Relaxed structures from a DFT study of these cases:
- PCl3 adsorbed on amorphous Si2N2O with 1.7 NH2, 3.4 OH and 3.4 NH per nm²
- the reaction N-H* + PCl3 → N-PCl2* + HCl on amorphous Si2N2O with 1.7 NH2, 3.4 OH and 3.4 NH per nm²
- the reaction O-H* + PCl3 → O-PCl2* + HCl on amorphous Si2N2O with 1.7 NH2, 3.4 OH and 3.4 NH per nm²

They can include metastable forms and reference structures, such as a clean host or a free molecule. Learned potentials proposed many of the starting structures, and made any amorphous part.

A slab (Cl2H23N38O18PSi35), relaxed in r2SCAN+rVV10 with the first 43 atoms held:
117
Lattice="10.922 0 0 0.0679 10.7905 0 0 0 30" pbc="T T F"
H 0.708 9.594 6
H 10.115 7.177 6.79
N 0.896 10.101 6.853
H 7.608 5.787 6.981
H 4.85 7.588 7.139
H 3.106 3.447 7.18
H 0.412 4.178 7.15
H 6.426 8.573 7.28
H 3.903 5.499 7.486
H 7.761 3.693 7.649
O 9.733 1.228 7.785
H 4.053 0.94 7.923
N 7.094 8.241 7.956
Si 10.594 10.637 7.956
N 2.712 3.195 8.079
Si 4.576 6.609 8.206
Si 7.427 6.565 8.23
Si 10.137 7.73 8.165
N 9.49 9.339 8.226
N 7.232 0.273 8.261
Si 1.631 9.395 8.302
H 3.095 9.39 8.338
N 7.762 3.068 8.436
Si 1.142 3.917 8.402
H 6.286 0.528 8.525
Si 8.35 1.5 8.583
N 0.922 7.84 8.628
Si 3.59 1.934 8.909
Si 7.85 9.495 8.861
N 6.018 6.035 9.082
N 8.939 6.819 9.06
N 0.775 10.541 9.269
N 3.588 7.161 9.469
O 0.424 2.97 9.571
N 1.164 5.246 9.554
Si 1.85 6.815 9.665
O 4.874 2.335 9.835
O 2.588 1.441 10.069
Si 8.107 3.356 10.133
N 8.503 1.684 10.304
N 9.365 4.446 10.44
Si 9.002 6.091 10.548
Si 0.161 4.258 10.594
Si 1.455 0.443 10.609
N 7.655 9.658 10.612
Si 6.164 5.468 10.731
N 6.687 3.83 10.953
Si 3.83 7.177 11.188
Si 7.767 0.539 11.258
Si 5.566 2.569 11.288
O 10.335 6.611 11.29
N 2.099 7.259 11.346
O 2.447 10.036 11.269
N 7.525 6.311 11.394
O 4.8 5.898 11.501
N 0.429 1.041 11.889
N 6.266 1.11 11.97
O 4.382 8.375 12.144
Si 1.797 8.784 12.063
N 0.128 9.112 12.073
O 4.589 3.371 12.283
N 0.419 4.021 12.321
Si 7.965 9.208 12.315
N 8.794 10.728 12.541
Si 10.428 7.64 12.554
Si 10.464 10.617 12.691
Si 0.83 2.42 12.871
Si 8.019 6.411 13.035
N 8.83 7.918 12.979
N 2.453 2.232 13.318
Si 5.92 0.181 13.45
N 6.631 9.326 13.409
Si 3.681 3.377 13.592
Si 10.749 5.07 13.718
N 0.367 6.74 13.702
N 2.292 8.686 13.717
Si 3.96 8.988 13.652
N 4.308 10.685 13.747
N 8.986 5.157 13.764
O 3.19 4.826 14.099
O 10.902 2.147 14.263
N 6.889 6.466 14.3
O 10.716 10.474 14.32
Si 3.247 1.135 14.407
O 6.6 0.989 14.708
Si 6.402 8.081 14.652
O 6.766 3.716 14.788
Si 1.368 7.672 14.782
N 4.377 2.421 14.861
N 4.749 8.207 14.944
Si 7.697 5.038 14.986
N 0.631 4.565 15.143
Si 0.336 0.884 15.238
Si 6.027 2.376 15.359
H 4.212 7.46 15.386
N 2.024 0.684 15.509
Si 2.262 5.014 15.463
H 10.783 9.093 15.535
H 0.314 3.727 15.603
N 2.364 6.685 15.775
O 0.5 8.472 15.909
O 7.259 8.531 16.023
H 2.296 10.787 16.226
H 3.354 3.381 16.459
N 8.114 5.144 16.61
O 10.557 0.991 16.685
O 2.842 4.163 16.716
H 9.637 0.731 16.798
H 2.24 6.923 16.753
N 6.344 2.305 17.03
H 8.709 5.878 16.96
H 8.153 4.309 17.174
P 6.674 9.377 17.241
H 6.193 1.429 17.509
H 6.06 3.078 17.615
Cl 8.481 9.788 18.195
Cl 5.957 7.864 18.474
